Relaxed structures from a DFT study of O2 adsorbed on Rh(111) precovered with 9.9 O per nm²

They can include metastable forms and reference structures, such as a clean host or a free molecule. Learned potentials proposed many of the starting structures, and made any amorphous part.

A slab (O12Rh64), relaxed in rev-vdW-DF2 with the first 32 atoms held:
76
Lattice="10.7803 0 0 -5.3901 9.336 0 0 0 25" pbc="T T F"
Rh 0 1.556 6
Rh 2.695 1.556 6
Rh 5.39 1.556 6
Rh 8.085 1.556 6
Rh -1.347 3.89 6
Rh 1.347 3.89 6
Rh 4.043 3.89 6
Rh 6.738 3.89 6
Rh -2.695 6.224 6
Rh 0 6.224 6
Rh 2.695 6.224 6
Rh 5.39 6.224 6
Rh -4.043 8.558 6
Rh -1.348 8.558 6
Rh 1.348 8.558 6
Rh 4.043 8.558 6
Rh 1.347 0.778 8.2
Rh 4.043 0.778 8.2
Rh 6.738 0.778 8.2
Rh 9.433 0.778 8.2
Rh 0 3.112 8.2
Rh 2.695 3.112 8.2
Rh 5.39 3.112 8.2
Rh 8.085 3.112 8.2
Rh -1.347 5.446 8.2
Rh 1.347 5.446 8.2
Rh 4.043 5.446 8.2
Rh 6.738 5.446 8.2
Rh -2.695 7.78 8.2
Rh 0 7.78 8.2
Rh 2.695 7.78 8.2
Rh 5.39 7.78 8.2
Rh 0.009 0.001 10.387
Rh 2.695 0.002 10.389
Rh 5.401 0.005 10.368
Rh 8.082 0.004 10.37
Rh -1.343 2.34 10.357
Rh 1.351 2.322 10.373
Rh 4.042 2.342 10.357
Rh 6.737 2.32 10.376
Rh -2.693 4.663 10.389
Rh 0.007 4.672 10.388
Rh 2.694 4.672 10.39
Rh 5.392 4.664 10.391
Rh -1.362 7.004 10.376
Rh 1.349 6.984 10.372
Rh 4.06 7.005 10.373
Rh 6.737 6.986 10.361
Rh 1.339 3.947 12.611
Rh 6.73 3.899 12.586
Rh 0.015 6.23 12.63
Rh 2.664 6.232 12.623
Rh -2.776 6.289 12.628
Rh 5.463 6.285 12.638
Rh -4.047 8.578 12.562
Rh -1.377 8.555 12.589
Rh 1.342 8.602 12.63
Rh 4.057 8.555 12.594
Rh 0.025 1.534 12.651
Rh 2.646 1.532 12.653
Rh 5.394 1.511 12.683
Rh 8.06 1.516 12.68
Rh -1.376 3.891 12.745
Rh 4.049 3.885 12.744
O -1.391 5.539 13.837
O 4.07 5.536 13.832
O -0.014 7.795 13.835
O 2.697 7.794 13.836
O 3.977 0.715 13.865
O 9.484 0.716 13.864
O 0.056 3.113 13.853
O 2.621 3.111 13.855
O 5.45 3.102 13.859
O 8.009 3.103 13.863
O 6.727 6.663 14.326
O -4.059 8.034 14.472

A slab (O12Rh64), relaxed in rev-vdW-DF2 with the first 32 atoms held:
76
Lattice="10.7803 0 0 -5.3901 9.336 0 0 0 25" pbc="T T F"
Rh 0 1.556 6
Rh 2.695 1.556 6
Rh 5.39 1.556 6
Rh 8.085 1.556 6
Rh -1.347 3.89 6
Rh 1.347 3.89 6
Rh 4.043 3.89 6
Rh 6.738 3.89 6
Rh -2.695 6.224 6
Rh 0 6.224 6
Rh 2.695 6.224 6
Rh 5.39 6.224 6
Rh -4.043 8.558 6
Rh -1.348 8.558 6
Rh 1.348 8.558 6
Rh 4.043 8.558 6
Rh 1.347 0.778 8.2
Rh 4.043 0.778 8.2
Rh 6.738 0.778 8.2
Rh 9.433 0.778 8.2
Rh 0 3.112 8.2
Rh 2.695 3.112 8.2
Rh 5.39 3.112 8.2
Rh 8.085 3.112 8.2
Rh -1.347 5.446 8.2
Rh 1.347 5.446 8.2
Rh 4.043 5.446 8.2
Rh 6.738 5.446 8.2
Rh -2.695 7.78 8.2
Rh 0 7.78 8.2
Rh 2.695 7.78 8.2
Rh 5.39 7.78 8.2
Rh 8.087 0.002 10.32
Rh 0.008 0.006 10.399
Rh -1.34 2.334 10.402
Rh 1.347 2.332 10.358
Rh 4.044 2.329 10.39
Rh 6.747 2.333 10.371
Rh 0.011 4.681 10.393
Rh 2.696 4.665 10.395
Rh 5.392 4.667 10.37
Rh 8.088 4.661 10.354
Rh -4.045 7.005 10.355
Rh -1.367 6.99 10.37
Rh 1.335 6.992 10.394
Rh 4.047 7.012 10.364
Rh -2.677 9.333 10.395
Rh -0.016 9.328 10.39
Rh 5.358 1.541 12.628
Rh 6.81 3.88 12.63
Rh -1.357 3.954 12.585
Rh -2.734 6.213 12.624
Rh 2.667 6.211 12.632
Rh -0.008 6.287 12.618
Rh 5.415 6.293 12.629
Rh -4 8.535 12.595
Rh -1.303 8.532 12.615
Rh 1.333 8.551 12.589
Rh 2.734 1.535 12.651
Rh 8.083 1.559 12.66
Rh 4.09 3.923 12.714
Rh 1.335 3.952 12.653
Rh 4.04 8.562 12.664
Rh 0.032 1.588 12.823
O 6.665 0.741 13.837
O 2.686 3.118 13.845
O 2.628 7.743 13.839
O 1.457 0.684 13.891
O 9.398 0.766 13.89
O 5.47 3.1 13.856
O -0.042 3.271 13.891
O -2.638 4.676 13.899
O 4.073 5.526 13.859
O -4.019 7.064 13.902
O -0.352 6.804 14.486
O -1.036 7.98 14.485

A slab (O12Rh64), relaxed in rev-vdW-DF2 with the first 32 atoms held:
76
Lattice="10.7803 0 0 -5.3901 9.336 0 0 0 25" pbc="T T F"
Rh 0 1.556 6
Rh 2.695 1.556 6
Rh 5.39 1.556 6
Rh 8.085 1.556 6
Rh -1.347 3.89 6
Rh 1.347 3.89 6
Rh 4.043 3.89 6
Rh 6.738 3.89 6
Rh -2.695 6.224 6
Rh 0 6.224 6
Rh 2.695 6.224 6
Rh 5.39 6.224 6
Rh -4.043 8.558 6
Rh -1.348 8.558 6
Rh 1.348 8.558 6
Rh 4.043 8.558 6
Rh 1.347 0.778 8.2
Rh 4.043 0.778 8.2
Rh 6.738 0.778 8.2
Rh 9.433 0.778 8.2
Rh 0 3.112 8.2
Rh 2.695 3.112 8.2
Rh 5.39 3.112 8.2
Rh 8.085 3.112 8.2
Rh -1.347 5.446 8.2
Rh 1.347 5.446 8.2
Rh 4.043 5.446 8.2
Rh 6.738 5.446 8.2
Rh -2.695 7.78 8.2
Rh 0 7.78 8.2
Rh 2.695 7.78 8.2
Rh 5.39 7.78 8.2
Rh -1.372 6.986 10.349
Rh 8.084 0.002 10.37
Rh 10.77 0.006 10.392
Rh 1.345 2.33 10.357
Rh 4.045 2.328 10.369
Rh 6.743 2.332 10.379
Rh 9.434 2.316 10.393
Rh 8.089 4.646 10.375
Rh -0.015 4.677 10.376
Rh 2.696 4.664 10.369
Rh 5.395 4.671 10.373
Rh 1.327 6.989 10.38
Rh 4.041 7.009 10.377
Rh 6.724 7.012 10.375
Rh -2.692 9.313 10.376
Rh -0.018 9.32 10.38
Rh 2.738 1.546 12.538
Rh 1.351 3.943 12.537
Rh -2.701 6.231 12.501
Rh 5.31 1.51 12.604
Rh 3.936 3.838 12.598
Rh -1.289 3.951 12.631
Rh 2.607 6.192 12.607
Rh -0.055 6.267 12.604
Rh -1.34 8.5 12.601
Rh 1.316 8.546 12.559
Rh -3.971 8.591 12.637
Rh 8.063 1.568 12.813
Rh 6.71 3.898 12.781
Rh 5.373 6.205 12.776
Rh 4.034 8.545 12.809
Rh 0.076 1.612 12.855
O 6.575 0.691 13.852
O 1.589 0.794 13.905
O 5.225 3.034 13.853
O 8.162 3.208 13.889
O 0.129 3.326 13.907
O 3.884 5.353 13.855
O 6.885 5.54 13.881
O 2.532 7.695 13.855
O 5.502 7.806 13.889
O 9.441 0.788 13.956
O -0.403 6.77 14.479
O -1.079 7.952 14.479

A slab (O12Rh64), relaxed in rev-vdW-DF2 with the first 32 atoms held:
76
Lattice="10.7803 0 0 -5.3901 9.336 0 0 0 25" pbc="T T F"
Rh 0 1.556 6
Rh 2.695 1.556 6
Rh 5.39 1.556 6
Rh 8.085 1.556 6
Rh -1.347 3.89 6
Rh 1.347 3.89 6
Rh 4.043 3.89 6
Rh 6.738 3.89 6
Rh -2.695 6.224 6
Rh 0 6.224 6
Rh 2.695 6.224 6
Rh 5.39 6.224 6
Rh -4.043 8.558 6
Rh -1.348 8.558 6
Rh 1.348 8.558 6
Rh 4.043 8.558 6
Rh 1.347 0.778 8.2
Rh 4.043 0.778 8.2
Rh 6.738 0.778 8.2
Rh 9.433 0.778 8.2
Rh 0 3.112 8.2
Rh 2.695 3.112 8.2
Rh 5.39 3.112 8.2
Rh 8.085 3.112 8.2
Rh -1.347 5.446 8.2
Rh 1.347 5.446 8.2
Rh 4.043 5.446 8.2
Rh 6.738 5.446 8.2
Rh -2.695 7.78 8.2
Rh 0 7.78 8.2
Rh 2.695 7.78 8.2
Rh 5.39 7.78 8.2
Rh 5.402 0.004 10.371
Rh 8.079 0.002 10.372
Rh -1.338 2.34 10.372
Rh 1.351 2.335 10.352
Rh 4.035 2.34 10.376
Rh 6.738 2.315 10.378
Rh 0.001 4.668 10.392
Rh 2.698 4.666 10.392
Rh 5.398 4.667 10.364
Rh 8.081 4.664 10.36
Rh -1.349 6.999 10.405
Rh 1.35 6.991 10.377
Rh 4.05 6.999 10.4
Rh 6.737 6.987 10.358
Rh -5.386 9.333 10.375
Rh -2.695 9.334 10.372
Rh -4.044 8.56 12.545
Rh 0.046 1.574 12.638
Rh 2.631 1.574 12.636
Rh 1.344 3.823 12.616
Rh -1.369 3.896 12.624
Rh 4.053 3.89 12.612
Rh 6.73 3.898 12.613
Rh -2.772 6.293 12.64
Rh 5.472 6.291 12.648
Rh -1.39 8.598 12.587
Rh 4.069 8.598 12.59
Rh 5.384 1.541 12.672
Rh 8.075 1.544 12.662
Rh -0.018 6.24 12.746
Rh 2.704 6.243 12.74
Rh 1.341 8.632 12.658
O 4.133 5.447 13.829
O -1.443 5.451 13.841
O 3.95 0.781 13.86
O 9.509 0.782 13.86
O 5.389 3.117 13.851
O 8.072 3.118 13.851
O 1.346 5.345 13.864
O -0.051 7.873 13.854
O 2.734 7.87 13.856
O 1.337 2.348 13.956
O 6.727 6.657 14.332
O -4.054 8.031 14.457

A slab (O12Rh64), relaxed in rev-vdW-DF2 with the first 32 atoms held:
76
Lattice="10.7803 0 0 -5.3901 9.336 0 0 0 25" pbc="T T F"
Rh 0 1.556 6
Rh 2.695 1.556 6
Rh 5.39 1.556 6
Rh 8.085 1.556 6
Rh -1.347 3.89 6
Rh 1.347 3.89 6
Rh 4.043 3.89 6
Rh 6.738 3.89 6
Rh -2.695 6.224 6
Rh 0 6.224 6
Rh 2.695 6.224 6
Rh 5.39 6.224 6
Rh -4.043 8.558 6
Rh -1.348 8.558 6
Rh 1.348 8.558 6
Rh 4.043 8.558 6
Rh 1.347 0.778 8.2
Rh 4.043 0.778 8.2
Rh 6.738 0.778 8.2
Rh 9.433 0.778 8.2
Rh 0 3.112 8.2
Rh 2.695 3.112 8.2
Rh 5.39 3.112 8.2
Rh 8.085 3.112 8.2
Rh -1.347 5.446 8.2
Rh 1.347 5.446 8.2
Rh 4.043 5.446 8.2
Rh 6.738 5.446 8.2
Rh -2.695 7.78 8.2
Rh 0 7.78 8.2
Rh 2.695 7.78 8.2
Rh 5.39 7.78 8.2
Rh 8.091 0.007 10.37
Rh 10.765 0.005 10.376
Rh 1.361 2.332 10.354
Rh 4.043 2.332 10.389
Rh 6.728 2.339 10.375
Rh 9.433 2.322 10.371
Rh -2.696 4.669 10.402
Rh -0.006 4.678 10.363
Rh 2.698 4.665 10.373
Rh 5.4 4.67 10.379
Rh -1.368 7.007 10.357
Rh 1.344 6.994 10.375
Rh 4.047 6.998 10.36
Rh 6.728 7 10.401
Rh -2.706 9.324 10.366
Rh -0.008 9.326 10.386
Rh 2.686 1.571 12.633
Rh -1.298 3.923 12.59
Rh 1.358 3.915 12.553
Rh 3.952 3.869 12.615
Rh -0.001 6.224 12.551
Rh 2.623 6.178 12.628
Rh -2.612 6.273 12.629
Rh -1.348 8.466 12.633
Rh 1.336 8.523 12.566
Rh -4.052 8.575 12.606
Rh 5.386 1.521 12.701
Rh 8.149 1.535 12.654
Rh -0.015 1.586 12.658
Rh 4.015 8.588 12.677
Rh 6.752 3.901 12.755
Rh 5.345 6.234 12.812
O 3.995 0.696 13.835
O 6.782 0.705 13.829
O 1.343 0.8 13.85
O 5.297 3.113 13.845
O 2.603 7.727 13.838
O 8.197 3.106 13.852
O 0.09 3.229 13.855
O 3.886 5.365 13.892
O 6.849 5.515 13.874
O 5.399 7.88 13.887
O -1.666 7.181 14.32
O -0.474 6.503 14.46

A slab (O12Rh64, net moment 2 μB), relaxed in rev-vdW-DF2 with the first 32 atoms held:
76
Lattice="10.7803 0 0 -5.3901 9.336 0 0 0 25" pbc="T T F"
Rh 0 1.556 6
Rh 2.695 1.556 6
Rh 5.39 1.556 6
Rh 8.085 1.556 6
Rh -1.348 3.89 6
Rh 1.348 3.89 6
Rh 4.043 3.89 6
Rh 6.738 3.89 6
Rh -2.695 6.224 6
Rh 0 6.224 6
Rh 2.695 6.224 6
Rh 5.39 6.224 6
Rh -4.043 8.558 6
Rh -1.348 8.558 6
Rh 1.348 8.558 6
Rh 4.043 8.558 6
Rh 1.348 0.778 8.2
Rh 4.043 0.778 8.2
Rh 6.738 0.778 8.2
Rh 9.433 0.778 8.2
Rh 0 3.112 8.2
Rh 2.695 3.112 8.2
Rh 5.39 3.112 8.2
Rh 8.085 3.112 8.2
Rh -1.348 5.446 8.2
Rh 1.348 5.446 8.2
Rh 4.043 5.446 8.2
Rh 6.738 5.446 8.2
Rh -2.695 7.78 8.2
Rh 0 7.78 8.2
Rh 2.695 7.78 8.2
Rh 5.39 7.78 8.2
Rh -1.348 2.336 10.325
Rh 4.044 2.337 10.338
Rh -4.043 7.004 10.326
Rh 1.349 7.005 10.338
Rh 5.403 0.006 10.383
Rh 8.08 -0.001 10.413
Rh 1.349 2.329 10.377
Rh 6.736 2.328 10.41
Rh 0.001 4.664 10.378
Rh 2.708 4.675 10.383
Rh 5.385 4.668 10.414
Rh 8.08 4.664 10.351
Rh -1.347 6.997 10.377
Rh 4.042 6.996 10.41
Rh -2.694 9.332 10.378
Rh 5.385 9.332 10.351
Rh 2.606 1.508 12.629
Rh 0.003 1.572 12.56
Rh 1.255 3.842 12.604
Rh -1.337 3.897 12.557
Rh -2.692 6.24 12.56
Rh -0.089 6.176 12.629
Rh -1.44 8.51 12.604
Rh -4.033 8.564 12.558
Rh 5.372 1.524 12.689
Rh 8.074 1.555 12.666
Rh 4.006 3.905 12.687
Rh 6.74 3.9 12.743
Rh 2.678 6.192 12.691
Rh 5.379 6.223 12.668
Rh 1.311 8.572 12.685
Rh 4.045 8.569 12.744
O 3.945 0.705 13.846
O 2.586 3.072 13.839
O 1.251 5.372 13.846
O -0.109 7.74 13.839
O 9.518 0.871 13.865
O 5.346 3.092 13.893
O 8.204 3.149 13.86
O 6.822 5.538 13.865
O 2.652 7.76 13.893
O 5.508 7.817 13.86
O 6.772 0.784 15.802
O 6.774 1.828 16.431

A slab (O10Rh64), relaxed in rev-vdW-DF2 with the first 32 atoms held:
74
Lattice="10.7803 0 0 -5.3901 9.336 0 0 0 25" pbc="T T F"
Rh 0 1.556 6
Rh 2.695 1.556 6
Rh 5.39 1.556 6
Rh 8.085 1.556 6
Rh -1.347 3.89 6
Rh 1.347 3.89 6
Rh 4.043 3.89 6
Rh 6.738 3.89 6
Rh -2.695 6.224 6
Rh 0 6.224 6
Rh 2.695 6.224 6
Rh 5.39 6.224 6
Rh -4.043 8.558 6
Rh -1.348 8.558 6
Rh 1.348 8.558 6
Rh 4.043 8.558 6
Rh 1.347 0.778 8.2
Rh 4.043 0.778 8.2
Rh 6.738 0.778 8.2
Rh 9.433 0.778 8.2
Rh 0 3.112 8.2
Rh 2.695 3.112 8.2
Rh 5.39 3.112 8.2
Rh 8.085 3.112 8.2
Rh -1.347 5.446 8.2
Rh 1.347 5.446 8.2
Rh 4.043 5.446 8.2
Rh 6.738 5.446 8.2
Rh -2.695 7.78 8.2
Rh 0 7.78 8.2
Rh 2.695 7.78 8.2
Rh 5.39 7.78 8.2
Rh 8.092 0.003 10.33
Rh 0.001 0.002 10.404
Rh 2.694 0.011 10.369
Rh 5.393 0.001 10.374
Rh -1.345 2.331 10.408
Rh 1.344 2.33 10.355
Rh 4.047 2.329 10.387
Rh 6.749 2.338 10.374
Rh 0.013 4.66 10.366
Rh 2.698 4.665 10.392
Rh 5.396 4.669 10.37
Rh 8.085 4.663 10.36
Rh -1.365 6.991 10.378
Rh 1.354 7.001 10.378
Rh 4.055 7.009 10.368
Rh 6.737 7 10.361
Rh -0.011 6.264 12.51
Rh -1.328 8.537 12.512
Rh 2.725 1.527 12.644
Rh 5.347 1.538 12.621
Rh 1.322 3.946 12.643
Rh 6.818 3.884 12.634
Rh -1.361 3.96 12.593
Rh 2.656 6.205 12.624
Rh 5.425 6.296 12.634
Rh -3.998 8.528 12.598
Rh 1.274 8.522 12.647
Rh 8.065 1.544 12.667
Rh 4.093 3.926 12.707
Rh -2.675 6.247 12.694
Rh 4.017 8.552 12.676
Rh 0.017 1.58 12.822
O 2.684 3.118 13.832
O 5.467 3.099 13.849
O 1.451 0.683 13.889
O 6.638 0.737 13.854
O 9.385 0.757 13.894
O -0.044 3.266 13.892
O -2.642 4.673 13.919
O 4.07 5.527 13.851
O -4.022 7.065 13.923
O 2.605 7.723 13.857
